Relaxed structures from a DFT study of a Si vacancy near the interface of HfO2 on Si(001)

They can include metastable forms and reference structures, such as a clean host or a free molecule. Learned potentials proposed many of the starting structures, and made any amorphous part.

A periodic cell (H4Hf39O90Si103), relaxed in r2SCAN:
236
Lattice="10.8885 0 0 0 10.8885 0 -0.3885 -0.5417 31.6355" pbc="T T T"
O 1.34 9.34 0.153
O 1.2 4.138 0.27
Si 7.647 8.374 0.374
Si 0.169 10.469 0.393
Si 5.37 10.707 0.423
Si 2.415 3.062 0.531
Si 10.878 5.18 0.646
Si 7.457 3.171 0.725
Si 5.839 4.963 0.714
Si 2.404 8.211 0.678
Si 1.246 1.303 1.669
Si 9.336 9.467 1.686
Si 6.547 1.331 1.835
Si 9.313 4.015 1.919
Si 3.987 4.092 1.917
Si 6.706 6.784 1.887
Si 3.939 9.492 1.871
Si 1.152 6.737 1.96
Si 8.023 -0.027 3.099
Si 10.737 2.592 3.136
Si 2.562 0.007 3.169
Si 5.293 8.115 3.219
Si 10.64 8.142 3.193
Si 5.23 2.649 3.278
Si 2.6 5.429 3.259
Si 8.06 5.46 3.289
Si 9.364 1.293 4.531
Si 1.206 4.004 4.518
Si 1.169 9.513 4.513
Si 6.677 9.509 4.516
Si 3.886 1.307 4.623
Si 6.639 4.053 4.573
Si 3.924 6.791 4.611
Si 9.394 6.793 4.646
Si 5.303 -0.054 5.914
Si 10.705 -0.048 5.914
Si 2.533 2.686 5.95
Si 8.021 2.677 5.904
Si 10.776 5.388 5.916
Si 2.53 8.152 5.908
Si 8 8.164 5.932
Si 5.279 5.41 5.95
Si 1.162 1.32 7.28
Si 6.658 1.314 7.284
Si 3.906 4.05 7.311
Si 9.394 4.043 7.258
Si 1.211 6.766 7.3
Si 6.647 6.798 7.278
Si 3.919 9.481 7.262
Si 9.366 9.49 7.311
Si 2.535 -0.058 8.593
Si 5.288 2.675 8.641
Si 8.05 5.442 8.585
Si 5.269 8.13 8.646
Si 8.011 -0.045 8.679
Si 10.724 2.691 8.658
Si 2.558 5.419 8.69
Si 10.723 8.117 8.668
Si 3.876 1.284 9.948
Si 6.697 4.094 9.914
Si 9.379 1.33 10.027
Si 1.187 4.045 10.049
Si 3.934 6.78 10.039
Si 9.371 6.753 10.04
Si 1.212 9.485 10.008
Si 6.625 9.477 10.031
Si 5.233 -0.02 11.35
Si 7.997 2.741 11.316
Si 5.33 5.372 11.327
Si -0.117 -0.017 11.382
Si 2.585 2.651 11.362
Si 10.717 5.393 11.441
Si 7.957 8.075 11.399
Si 2.577 8.153 11.399
Si 6.334 1.667 12.564
Si 4.212 3.778 12.633
Si 9.303 9.544 12.634
Si 1.307 6.704 12.743
Si 1.253 1.332 12.809
Si 9.323 4.026 12.809
Si 6.61 6.676 12.812
Si 3.914 9.519 12.803
Si 7.805 0.213 13.796
Si 10.711 8.14 13.994
Si 2.833 5.214 14.071
Si 5.225 8.066 14.134
Si 2.732 0.129 14.237
Si -0.12 2.708 14.162
Si 7.829 5.195 14.244
Si 6.667 9.607 15.137
Si 9.223 1.316 15.29
Si 9.392 6.683 15.396
Si 1.214 9.487 15.432
Si 1.341 4.067 15.496
Si 3.948 6.667 15.619
Si 4.312 1.633 15.655
Si 6.258 3.669 15.689
Si 8.114 8.339 16.408
Si 10.339 10.588 16.542
Si 1.991 7.599 16.603
Si 0.32 5.854 16.672
Si 5.624 -0.016 16.808
Si 7.697 2.217 16.853
Si 2.917 3.012 16.958
Si 5.095 5.165 17.181
O 9.218 9.442 17.173
O 6.951 7.703 17.309
O 6.844 0.912 17.465
O 3.895 4.125 17.776
O 10.563 0.434 18.004
H 8.384 2.896 17.981
H 2.217 7.942 18.026
O 4.973 9.891 17.964
O 0.007 5.39 18.191
O 2.335 2.257 18.277
O 5.785 5.76 18.54
Hf 5.971 8.005 19.04
Hf 9.216 10.237 19.292
O 7.709 8.991 19.402
Hf 0.977 1.381 19.468
O 1.657 10.277 19.534
O 3.904 7.886 19.575
Hf 3.665 10.001 19.703
O 10.569 2.835 19.782
O 8.591 6.158 19.838
O 8.094 0.903 19.914
O 4.325 1.063 19.936
Hf 10.121 4.857 19.945
O 5.97 3.017 20.017
Hf 3.932 3.176 20.195
O 10.107 8.752 20.285
Hf 6.833 4.96 20.444
O 2.464 4.554 20.495
O 5.48 9.724 20.617
O 8.508 3.785 20.653
O 6.524 7.131 20.749
O 10.48 0.374 20.786
Hf 6.243 0.897 20.776
O 4.808 5.063 21.039
O 2.079 1.966 21.067
Hf 3.328 6.615 21.134
Hf 8.39 7.855 21.17
Hf 9.201 2.016 21.387
O 0.329 5.276 21.537
Hf 0.846 9.576 21.473
O 1.509 7.642 21.573
O 2.937 10.073 21.633
O 7.61 9.902 21.887
O 7.297 1.957 22.186
O 4.045 2.884 22.238
Hf 1.654 3.809 22.286
O 4.413 7.669 22.323
O 9.126 6.349 22.416
O 6.891 4.942 22.494
O 5.241 0.471 22.642
O -0.225 2.827 22.564
Hf 3.198 0.873 22.736
Hf 5.695 9.112 22.75
O 10.163 8.731 22.828
O 3.031 5.44 22.931
Hf 0.15 6.763 22.994
Hf 5.009 4.53 23.218
O 7.412 7.969 23.249
O 1.056 -0.258 23.27
O 9.213 0.777 23.396
O 2.037 2.255 23.682
Hf 8.613 9.762 23.714
Hf 7.829 6.013 24.016
Hf 0.205 1.478 24.09
Hf 6.781 1.496 24.096
O 0.86 5.045 24.056
O 1.629 7.735 24.338
O 5.976 3.253 24.41
O 6.672 10.363 24.433
O 3.301 -0.249 24.486
O 5.722 5.998 24.512
O 9.933 6.661 24.836
O 4.966 8.594 24.75
Hf 2.615 6.002 24.945
O 3.658 4.247 25.087
O 8.545 4.423 25.211
Hf 1.658 9.583 25.26
O 0.25 2.864 25.54
O 5.127 1.339 25.592
O 8.866 9.622 25.702
O 0.73 0.405 25.799
O 7.996 1.521 25.764
Hf 10.515 4.808 25.766
O 7.651 7.046 25.843
Hf 4.785 10.278 25.891
Hf 5.674 7.26 26.096
Hf 4.387 3.003 26.399
O 1.41 5.665 26.543
O 3.659 6.838 26.486
Hf 9.41 7.776 26.569
O 0.351 8.711 26.73
Hf 7.801 3.294 26.849
O 3.057 9.493 26.783
O 5.942 4.196 26.894
O 6.232 9.203 27.047
Hf 8.013 -0.129 27.309
O 2.513 2.7 27.34
Hf 0.485 1.832 27.361
O 9.778 3.387 27.357
O 9.895 5.997 27.509
O 4.499 0.328 27.939
O 9.824 0.501 27.864
O 7.101 1.706 28.017
Hf 2.334 6.673 28.116
O 6.119 6.738 28.111
O 8.899 8.903 28.214
O 1.439 0.225 28.551
O 7.83 4.33 28.742
O 3.679 5.295 28.678
Hf -0.065 9.725 28.685
O 4.738 2.957 28.764
Hf 3.128 9.934 28.803
Hf 5.86 4.895 28.879
Hf 10.095 4.63 29.02
O 1.647 8.466 28.997
O 0.536 2.98 29.092
O 6.942 -0.439 29.188
Hf 2.513 3.624 29.153
O 1.204 5.372 29.181
O 4.388 8.451 29.247
Hf 6.371 8.484 29.175
Hf 5.639 1.171 29.276
O 7.495 7.352 30.483
O 10.216 10.235 30.515
O 4.438 -0.028 30.65
O 2.786 2.424 30.732
O 5.365 4.863 30.796
H 7.279 2.289 30.881
O 9.777 5.115 30.916
H 2.669 6.99 31.16
O 6.099 9.016 31.577

A periodic cell (H4Hf39O90Si103, charge +1, net moment 1 μB), relaxed in r2SCAN:
236
Lattice="10.8885 0 0 0 10.8885 0 -0.3885 -0.5417 31.6355" pbc="T T T"
O 1.381 9.377 0.166
O 1.231 4.171 0.295
Si 7.675 8.403 0.392
Si 0.193 10.487 0.402
Si 5.41 10.741 0.45
Si 2.437 3.086 0.555
Si 7.491 3.193 0.743
Si 5.868 4.982 0.724
Si 0.008 5.204 0.654
Si 2.436 8.238 0.691
Si 1.264 1.327 1.685
Si 9.368 9.489 1.71
Si 6.583 1.361 1.868
Si 9.34 4.042 1.939
Si 4.019 4.117 1.94
Si 6.731 6.809 1.898
Si 3.97 9.521 1.885
Si 1.175 6.767 1.968
Si 8.06 0.002 3.125
Si 2.589 0.033 3.18
Si 10.765 2.621 3.156
Si 5.321 8.142 3.233
Si 10.672 8.169 3.216
Si 5.267 2.679 3.308
Si 2.625 5.464 3.273
Si 8.089 5.492 3.302
Si 1.233 4.036 4.536
Si 1.202 9.541 4.535
Si 6.704 9.536 4.531
Si 3.912 1.331 4.637
Si 9.399 1.324 4.556
Si 6.683 4.089 4.6
Si 3.951 6.826 4.631
Si 9.423 6.819 4.665
Si 5.329 -0.026 5.931
Si 10.744 -0.013 5.937
Si 8.069 2.714 5.936
Si 10.804 5.418 5.941
Si 2.563 8.19 5.941
Si 8.024 8.19 5.947
Si 2.566 2.717 5.961
Si 5.307 5.439 5.965
Si 1.209 1.351 7.305
Si 6.678 1.359 7.288
Si 3.941 4.074 7.321
Si 9.448 4.07 7.312
Si 1.247 6.788 7.323
Si 6.676 6.822 7.296
Si 3.95 9.523 7.302
Si 9.392 9.521 7.312
Si 2.584 0.009 8.648
Si 8.062 5.459 8.614
Si 8.026 0.003 8.665
Si -0.072 2.732 8.715
Si 5.314 2.708 8.667
Si 2.602 5.429 8.709
Si 5.286 8.143 8.67
Si 10.748 8.153 8.666
Si 9.419 1.347 10.004
Si 3.923 1.365 10.036
Si 6.69 4.123 9.962
Si 9.404 6.775 10.024
Si 1.242 9.519 9.998
Si 6.657 9.514 10.009
Si 1.322 4.053 10.145
Si 3.966 6.774 10.07
Si 8.069 2.806 11.309
Si -0.09 0.022 11.363
Si 5.214 -0.041 11.377
Si -0.121 5.422 11.41
Si 5.368 5.415 11.419
Si 7.995 8.136 11.353
Si 2.577 8.154 11.375
Si 2.747 2.714 11.59
Si 6.713 1.352 12.464
Si 9.402 9.501 12.597
Si 1.278 6.758 12.736
Si 1.229 1.361 12.816
Si 9.385 4.094 12.784
Si 6.664 6.799 12.778
Si 3.878 9.485 12.801
Si 4.296 4.047 13.029
Si 7.992 0.061 13.843
Si 10.664 8.087 13.991
Si 2.701 5.417 14.147
Si 5.213 8.089 14.139
Si 2.49 -0.064 14.189
Si -0.135 2.75 14.166
Si 7.915 5.344 14.152
Si 6.154 3.975 15.101
Si 6.657 9.603 15.142
Si 9.187 1.399 15.313
Si 9.397 6.71 15.427
Si 1.038 9.429 15.431
Si 1.297 4.106 15.508
Si 3.801 1.167 15.665
Si 3.869 6.803 15.672
Si 8.08 8.344 16.423
Si 7.355 2.37 16.471
Si 10.254 -0.247 16.566
Si 5.487 -0.055 16.746
Si 0.303 5.861 16.729
Si 1.91 7.66 16.694
Si 2.853 2.953 16.89
Si 5.064 5.195 17.023
O 6.514 1.161 17.233
O 9.134 9.495 17.181
O 6.93 7.653 17.291
H 7.82 3.306 17.538
O 3.979 4.014 17.512
O 10.555 0.418 18.031
O 5.01 9.852 17.976
H 2.084 8.077 18.102
O -0.017 5.385 18.232
O 2.321 2.327 18.299
O 5.762 5.669 18.42
Hf 5.949 7.983 19.015
Hf 9.198 10.213 19.32
O 7.693 8.954 19.385
Hf 0.975 1.376 19.477
O 1.645 10.272 19.543
O 3.888 7.851 19.553
Hf 3.649 9.969 19.72
O 10.549 2.814 19.777
O 8.566 6.121 19.828
O 8.052 0.886 19.853
O 4.301 1.028 19.916
O 5.945 2.973 20.029
Hf 10.098 4.834 19.978
Hf 3.913 3.139 20.22
O 10.084 8.719 20.31
Hf 6.808 4.917 20.411
O 2.452 4.53 20.486
O 8.482 3.751 20.645
O 5.469 9.692 20.616
O 6.492 7.077 20.697
O 10.457 0.355 20.785
Hf 6.223 0.873 20.765
O 4.793 5.032 21.014
O 2.066 1.942 21.076
Hf 3.318 6.591 21.131
Hf 8.35 7.815 21.155
Hf 9.187 1.987 21.38
O 0.328 5.26 21.549
Hf 0.834 9.556 21.484
O 1.505 7.627 21.572
O 2.934 10.042 21.639
O 7.614 9.883 21.866
O 7.29 1.917 22.171
O 4.028 2.861 22.243
Hf 1.643 3.795 22.295
O 4.414 7.644 22.311
O 9.125 6.34 22.407
O 6.882 4.94 22.466
O 5.222 0.449 22.635
O -0.247 2.807 22.555
Hf 3.175 0.847 22.755
Hf 5.676 9.102 22.751
O 3.029 5.417 22.927
O 10.184 8.728 22.863
Hf 0.148 6.753 23.002
Hf 5.013 4.514 23.213
O 7.392 7.947 23.219
O 1.066 -0.253 23.26
O 9.201 0.754 23.394
O 2.018 2.244 23.686
Hf 8.605 9.738 23.706
Hf 7.821 5.993 24.006
Hf 0.188 1.464 24.094
Hf 6.78 1.478 24.089
O 0.856 5.026 24.057
O 1.633 7.715 24.343
O 6.001 3.244 24.382
O 6.66 10.341 24.425
O 3.291 -0.265 24.498
O 5.715 5.981 24.505
O 4.952 8.577 24.749
O 9.925 6.644 24.834
Hf 2.615 5.975 24.945
O 3.661 4.22 25.088
O 8.537 4.41 25.203
Hf 1.65 9.562 25.268
O 0.238 2.847 25.543
O 5.122 1.335 25.581
O 8.861 9.608 25.696
O 0.719 0.386 25.797
O 7.992 1.507 25.758
Hf 10.504 4.791 25.765
O 7.641 7.038 25.827
Hf 4.789 10.268 25.888
Hf 5.665 7.245 26.095
Hf 4.367 2.98 26.418
O 1.401 5.64 26.538
O 3.653 6.812 26.491
Hf 9.4 7.763 26.566
O 0.346 8.691 26.736
Hf 7.786 3.286 26.842
O 3.058 9.467 26.785
O 5.925 4.184 26.89
O 6.229 9.194 27.041
Hf 8.01 -0.132 27.301
Hf 0.474 1.818 27.366
O 2.496 2.688 27.352
O 9.764 3.373 27.358
O 9.884 5.982 27.506
O 4.488 0.326 27.933
O 9.819 0.483 27.869
O 7.096 1.703 28.009
Hf 2.306 6.648 28.108
O 6.11 6.734 28.115
O 8.889 8.886 28.213
O 1.432 0.208 28.553
O 7.816 4.327 28.739
O 3.66 5.289 28.695
Hf -0.073 9.709 28.691
O 4.726 2.952 28.765
Hf 3.124 9.914 28.788
Hf 5.844 4.888 28.876
Hf 10.07 4.616 29.021
O 1.65 8.446 28.997
O 0.518 2.964 29.102
O 6.946 -0.437 29.177
Hf 2.492 3.616 29.165
O 1.182 5.357 29.181
Hf 6.399 8.483 29.173
Hf 5.632 1.164 29.27
O 4.424 8.493 29.291
O 7.518 7.376 30.503
O 10.221 10.227 30.525
O 4.485 0.02 30.689
O 2.793 2.435 30.753
O 5.384 4.867 30.804
H 7.321 2.302 30.907
O 9.782 5.112 30.924
H 2.698 7.012 31.175
O 6.14 9.052 31.616

A periodic cell (H4Hf39O90Si103, charge +1, net moment 1 μB), relaxed in r2SCAN:
236
Lattice="10.8885 0 0 0 10.8885 0 -0.3885 -0.5417 31.6355" pbc="T T T"
O 1.268 9.303 0.167
O 1.147 4.106 0.287
Si 7.608 8.359 0.417
Si 0.128 10.466 0.398
Si 5.321 10.68 0.425
Si 2.378 3.054 0.551
Si 10.837 5.166 0.649
Si 5.787 4.951 0.746
Si 2.34 8.187 0.704
Si 7.391 3.15 0.765
Si 1.196 1.294 1.685
Si 9.284 9.473 1.708
Si 6.47 1.309 1.862
Si 9.256 4.014 1.925
Si 6.643 6.777 1.918
Si 3.874 9.482 1.882
Si 3.923 4.09 1.954
Si 1.086 6.721 1.99
Si 7.951 -0.043 3.13
Si 10.67 2.583 3.147
Si 2.495 -0.008 3.187
Si 5.22 8.104 3.241
Si 10.569 8.131 3.218
Si 5.151 2.629 3.311
Si 2.525 5.418 3.299
Si 7.995 5.446 3.31
Si 9.288 1.294 4.55
Si 1.096 9.506 4.536
Si 6.595 9.494 4.548
Si 1.118 3.994 4.55
Si 6.564 4.043 4.591
Si 3.846 6.789 4.641
Si 3.796 1.287 4.66
Si 9.314 6.788 4.676
Si 10.624 -0.051 5.933
Si 7.935 2.67 5.928
Si 2.449 8.148 5.94
Si 5.212 -0.077 5.95
Si 2.436 2.672 5.982
Si 5.198 5.396 5.97
Si 10.681 5.376 5.955
Si 7.907 8.145 5.971
Si 1.057 1.317 7.324
Si 6.553 1.318 7.3
Si 3.82 4.036 7.327
Si 9.281 4.037 7.303
Si 1.128 6.759 7.323
Si 6.552 6.772 7.323
Si 3.831 9.459 7.318
Si 9.272 9.495 7.325
Si 2.456 -0.043 8.631
Si 7.897 -0.035 8.684
Si 5.188 2.671 8.678
Si 10.597 2.687 8.709
Si 2.477 5.4 8.705
Si 7.92 5.408 8.658
Si 5.165 8.079 8.71
Si 10.624 8.115 8.67
Si 3.785 1.308 10.012
Si 6.549 4.064 10.023
Si 9.268 6.754 10.041
Si 1.115 9.488 9.994
Si 6.529 9.479 10.032
Si 9.206 1.343 10.073
Si 1.091 4.053 10.057
Si 3.845 6.692 10.122
Si 10.633 -0.024 11.335
Si 5.119 -0.055 11.382
Si 2.442 2.658 11.41
Si 10.628 5.412 11.433
Si 2.464 8.129 11.369
Si 7.853 8.082 11.388
Si 7.828 2.741 11.459
Si 5.201 5.271 11.526
Si 9.265 9.487 12.61
Si 6.332 1.406 12.749
Si 1.158 6.775 12.742
Si 1.062 1.32 12.753
Si 9.257 4.077 12.816
Si 6.526 6.734 12.832
Si 3.778 9.473 12.766
Si 3.829 3.823 12.924
Si 7.88 0.078 13.834
Si 10.678 8.228 14.016
Si 2.565 0.118 14.098
Si 2.592 5.427 14.139
Si 10.679 2.749 14.157
Si 7.95 5.452 14.221
Si 5.128 8.114 14.154
Si 4.201 1.846 14.786
Si 6.56 9.66 15.157
Si 9.152 1.367 15.295
Si 9.401 6.86 15.443
Si 1.156 9.558 15.427
Si 1.21 4.149 15.495
Si 6.632 4.213 15.714
Si 3.869 6.759 15.678
Si 10.294 -0.213 16.528
Si 5.359 0.319 16.473
Si 8.012 8.444 16.471
Si 2.955 3.041 16.73
Si 0.298 5.952 16.741
Si 1.949 7.715 16.662
Si 7.616 2.38 16.769
O 6.457 1.279 17.243
Si 5.116 5.277 17.176
O 9.144 9.553 17.172
O 6.843 7.79 17.351
O 4.337 10.506 17.502
O 4.006 4.046 17.56
O 2.358 2.127 17.928
O 10.578 0.475 17.988
H 8.314 2.841 17.996
H 2.135 8.096 18.08
O 0.023 5.489 18.256
O 5.722 5.765 18.617
Hf 6.084 7.944 19.205
Hf 9.333 10.206 19.299
Hf 1.081 1.435 19.355
O 7.918 8.841 19.434
O 1.694 10.329 19.439
O 3.987 7.953 19.538
Hf 3.725 10.093 19.46
O 10.644 2.857 19.714
O 8.161 0.848 19.863
O 8.611 6.114 19.854
O 4.368 1.132 19.965
O 6.092 3.024 20.027
Hf 10.173 4.851 19.984
O 5.675 9.839 20.062
Hf 4.074 3.211 20.276
O 10.256 8.727 20.298
O 2.606 4.614 20.475
Hf 6.939 4.93 20.524
O 10.587 0.389 20.734
Hf 6.302 0.884 20.712
O 8.598 3.747 20.707
O 6.625 7.113 20.899
O 2.171 2.066 20.963
O 4.926 5.07 21.133
Hf 3.406 6.649 21.128
Hf 8.525 7.862 21.225
Hf 9.291 1.967 21.378
Hf 0.979 9.593 21.403
O 0.44 5.283 21.53
O 3.031 10.099 21.467
O 1.617 7.645 21.579
O 7.632 9.819 21.902
O 7.383 1.872 22.189
O 4.193 2.835 22.267
Hf 1.738 3.817 22.259
O 4.468 7.768 22.295
O 9.227 6.309 22.423
O 5.322 0.315 22.543
O -0.133 2.82 22.523
O 7.006 4.868 22.56
Hf 3.287 0.798 22.679
O 10.237 8.723 22.825
O 3.129 5.459 22.933
Hf 5.797 9.061 22.913
Hf 0.25 6.762 23.003
O 1.201 -0.251 23.197
Hf 5.095 4.518 23.266
O 9.353 0.741 23.35
O 7.545 7.952 23.353
O 2.14 2.235 23.61
Hf 8.715 9.757 23.728
Hf 7.934 5.985 24.046
Hf 0.325 1.473 24.052
Hf 6.836 1.484 24.104
O 0.95 5.032 24.054
O 1.713 7.716 24.34
O 3.427 -0.34 24.424
O 6.065 3.24 24.483
O 5.813 5.992 24.522
O 6.741 10.363 24.48
O 10.021 6.641 24.844
O 5.086 8.541 24.797
Hf 2.696 5.988 24.961
O 3.736 4.231 25.085
O 8.641 4.396 25.222
Hf 1.746 9.558 25.257
O 0.355 2.845 25.52
O 5.149 1.31 25.567
O 8.074 1.503 25.732
O 8.931 9.58 25.704
O 0.819 0.385 25.756
Hf -0.278 4.781 25.77
O 7.745 6.971 25.907
Hf 4.856 10.252 25.921
Hf 5.778 7.2 26.16
Hf 4.465 2.988 26.401
O 3.742 6.825 26.5
O 1.497 5.649 26.559
Hf 9.507 7.741 26.585
O 0.432 8.704 26.72
Hf 7.873 3.268 26.838
O 3.119 9.49 26.776
O 6.011 4.184 26.923
O 6.298 9.152 27.076
Hf 8.088 -0.18 27.314
Hf 0.561 1.806 27.342
O 2.599 2.669 27.338
O 9.855 3.354 27.342
O 9.986 5.963 27.52
O 9.896 0.476 27.836
O 4.581 0.283 27.942
O 7.153 1.651 27.984
Hf 2.432 6.653 28.145
O 6.196 6.694 28.165
O 8.987 8.883 28.216
O 1.504 0.209 28.544
O 3.763 5.251 28.667
Hf -0.002 9.71 28.703
O 4.815 2.912 28.796
O 7.904 4.269 28.75
Hf 3.182 9.923 28.822
Hf 5.939 4.844 28.92
Hf 10.175 4.593 29.021
O 1.697 8.455 29.01
O 0.611 2.95 29.075
O 7.011 -0.483 29.211
Hf 2.587 3.593 29.159
O 1.291 5.341 29.198
O 4.394 8.377 29.213
Hf 6.383 8.453 29.212
Hf 5.722 1.131 29.283
O 7.491 7.333 30.533
O 10.229 10.257 30.509
O 4.428 -0.081 30.617
O 2.79 2.425 30.773
O 5.365 4.835 30.821
H 7.205 2.266 30.914
O 9.791 5.109 30.896
H 2.612 6.958 31.194
O 6.054 8.988 31.59

A periodic cell (H4Hf39O90Si103, charge +2), relaxed in r2SCAN:
236
Lattice="10.8885 0 0 0 10.8885 0 -0.3885 -0.5417 31.6355" pbc="T T T"
O 6.56 9.622 0.024
O 1.389 9.373 0.175
O 1.226 4.166 0.318
Si 7.683 8.414 0.398
Si 0.199 10.48 0.396
Si 5.445 10.771 0.479
Si 2.434 3.083 0.559
Si 5.878 4.977 0.724
Si 0.006 5.207 0.655
Si 2.452 8.239 0.688
Si 7.503 3.19 0.758
Si 1.264 1.323 1.694
Si 9.38 9.487 1.728
Si 6.606 1.371 1.911
Si 4.027 4.111 1.949
Si 6.734 6.808 1.902
Si 3.982 9.529 1.884
Si 9.342 4.044 1.953
Si 1.186 6.769 1.97
Si 8.076 -0.002 3.145
Si 2.591 0.025 3.183
Si 10.768 2.62 3.162
Si 5.324 8.144 3.233
Si 10.682 8.164 3.222
Si 5.269 2.678 3.327
Si 2.628 5.459 3.275
Si 8.09 5.495 3.309
Si 1.231 4.036 4.541
Si 1.206 9.54 4.546
Si 6.704 9.533 4.538
Si 3.904 1.328 4.646
Si 9.406 1.326 4.57
Si 6.681 4.092 4.612
Si 3.954 6.826 4.632
Si 9.42 6.821 4.673
Si 5.328 -0.032 5.936
Si 10.748 -0.015 5.946
Si 8.068 2.711 5.943
Si 10.799 5.415 5.944
Si 2.564 8.184 5.946
Si 2.561 2.717 5.966
Si 5.304 5.44 5.97
Si 8.022 8.188 5.955
Si 1.201 1.356 7.313
Si 6.667 1.36 7.29
Si 3.932 4.076 7.321
Si 9.438 4.072 7.316
Si 1.239 6.788 7.323
Si 6.669 6.822 7.301
Si 3.947 9.521 7.308
Si 9.384 9.525 7.315
Si 2.58 0.01 8.648
Si 8.053 5.457 8.619
Si 8.018 0.002 8.667
Si -0.086 2.732 8.721
Si 5.304 2.71 8.666
Si 2.591 5.429 8.706
Si 5.284 8.136 8.68
Si 10.741 8.154 8.664
Si 3.913 1.37 10.034
Si 9.394 1.352 10.01
Si 6.673 4.123 9.964
Si 9.391 6.78 10.023
Si 1.231 9.525 9.991
Si 6.647 9.517 10.014
Si 1.307 4.059 10.143
Si 3.948 6.77 10.071
Si 8.037 2.802 11.32
Si -0.103 0.024 11.356
Si 5.204 -0.04 11.372
Si -0.135 5.428 11.409
Si 5.355 5.409 11.425
Si 7.991 8.136 11.359
Si 2.563 8.158 11.369
Si 2.73 2.72 11.581
Si 6.663 1.363 12.498
Si 9.396 9.507 12.6
Si 1.262 6.771 12.729
Si 1.208 1.374 12.801
Si 9.357 4.101 12.775
Si 6.64 6.801 12.782
Si 3.867 9.488 12.787
Si 4.271 4.04 13.047
Si 7.98 0.065 13.838
Si 10.669 8.106 13.996
Si 2.681 5.434 14.141
Si 5.199 8.101 14.142
Si 2.502 -0.029 14.164
Si -0.159 2.76 14.158
Si 7.898 5.346 14.152
Si 6.112 3.975 15.103
Si 6.652 9.608 15.138
Si 9.17 1.407 15.305
Si 9.385 6.719 15.422
Si 1.054 9.459 15.437
Si 1.268 4.127 15.485
Si 3.868 1.245 15.564
Si 3.853 6.814 15.667
Si 8.066 8.346 16.428
Si 7.344 2.381 16.478
Si 10.244 -0.235 16.562
Si 5.485 -0.037 16.73
Si 0.288 5.879 16.726
Si 1.902 7.674 16.698
Si 2.834 2.975 16.847
Si 5.032 5.203 17.036
O 6.512 1.168 17.24
O 9.132 9.495 17.167
O 6.911 7.659 17.29
H 7.805 3.329 17.534
O 3.934 4.029 17.515
O 4.964 9.877 17.94
O 10.537 0.426 18.025
H 2.076 8.075 18.109
O 2.286 2.238 18.183
O -0.019 5.396 18.225
O 5.742 5.67 18.421
Hf 5.94 7.992 19.027
Hf 9.198 10.216 19.315
O 7.691 8.959 19.375
Hf 0.973 1.379 19.463
O 3.879 7.857 19.544
O 1.634 10.27 19.529
Hf 3.638 9.979 19.706
O 8.054 0.889 19.844
O 10.554 2.822 19.764
O 8.56 6.123 19.818
O 4.306 1.035 19.906
O 5.957 2.979 20.02
Hf 10.094 4.837 19.973
Hf 3.934 3.144 20.245
O 10.082 8.719 20.3
Hf 6.812 4.918 20.416
O 2.459 4.526 20.472
O 8.486 3.754 20.645
O 5.467 9.687 20.587
O 6.489 7.08 20.695
O 10.458 0.359 20.775
Hf 6.226 0.863 20.757
O 4.796 5.031 21.022
O 2.078 1.954 21.051
Hf 3.311 6.59 21.124
Hf 8.353 7.817 21.15
Hf 9.184 1.988 21.374
O 0.331 5.264 21.537
Hf 0.829 9.555 21.474
O 1.502 7.628 21.565
O 2.927 10.048 21.625
O 7.603 9.886 21.857
O 7.285 1.915 22.162
O 4.045 2.85 22.252
Hf 1.634 3.795 22.283
O 4.406 7.648 22.299
O 9.121 6.338 22.395
O -0.249 2.807 22.545
O 6.884 4.938 22.466
O 5.22 0.434 22.622
Hf 3.175 0.841 22.749
Hf 5.672 9.097 22.744
O 10.173 8.727 22.85
O 3.025 5.412 22.918
Hf 0.142 6.753 22.994
Hf 5.016 4.514 23.219
O 7.392 7.95 23.215
O 1.06 -0.261 23.255
O 9.198 0.755 23.382
O 2.013 2.242 23.668
Hf 8.6 9.74 23.7
O 0.848 5.024 24.046
Hf 7.818 5.997 24.002
Hf 0.184 1.462 24.085
Hf 6.777 1.482 24.081
O 1.625 7.709 24.335
O 6.018 3.253 24.389
O 6.653 10.345 24.426
O 3.287 -0.27 24.487
O 5.709 5.985 24.498
O 4.951 8.573 24.737
O 9.915 6.644 24.824
Hf 2.608 5.967 24.935
O 3.658 4.213 25.08
O 8.531 4.411 25.192
Hf 1.64 9.559 25.249
O 0.231 2.844 25.535
O 5.11 1.339 25.561
O 7.99 1.508 25.747
O 8.857 9.606 25.687
O 0.715 0.384 25.789
Hf 10.494 4.785 25.754
O 7.631 7.031 25.83
Hf 4.796 10.269 25.868
Hf 5.654 7.243 26.092
Hf 4.356 2.976 26.417
O 1.391 5.623 26.526
O 3.641 6.803 26.486
Hf 9.392 7.759 26.557
O 0.34 8.689 26.729
Hf 7.771 3.291 26.827
O 3.06 9.45 26.761
O 5.909 4.191 26.887
O 6.22 9.192 27.033
Hf 8.005 -0.125 27.287
O 2.484 2.686 27.346
O 9.751 3.369 27.349
Hf 0.464 1.816 27.357
O 9.88 5.978 27.499
O 4.478 0.329 27.918
O 9.814 0.476 27.864
O 7.09 1.71 27.994
Hf 2.277 6.629 28.092
O 6.084 6.741 28.12
O 8.88 8.88 28.207
O 1.424 0.201 28.545
O 7.805 4.333 28.73
O 3.642 5.29 28.7
Hf -0.083 9.702 28.678
Hf 3.108 9.9 28.736
O 4.711 2.954 28.759
Hf 5.829 4.889 28.871
Hf 10.05 4.607 29.013
O 1.647 8.432 28.981
O 0.504 2.956 29.1
O 6.95 -0.429 29.16
Hf 2.479 3.611 29.16
O 1.163 5.345 29.179
Hf 6.41 8.493 29.161
Hf 5.624 1.164 29.257
O 4.448 8.558 29.337
O 7.517 7.388 30.511
O 10.22 10.213 30.524
O 4.554 0.097 30.744
O 2.783 2.441 30.758
O 5.383 4.854 30.807
H 7.34 2.283 30.93
O 9.774 5.099 30.927
H 2.707 7.009 31.172
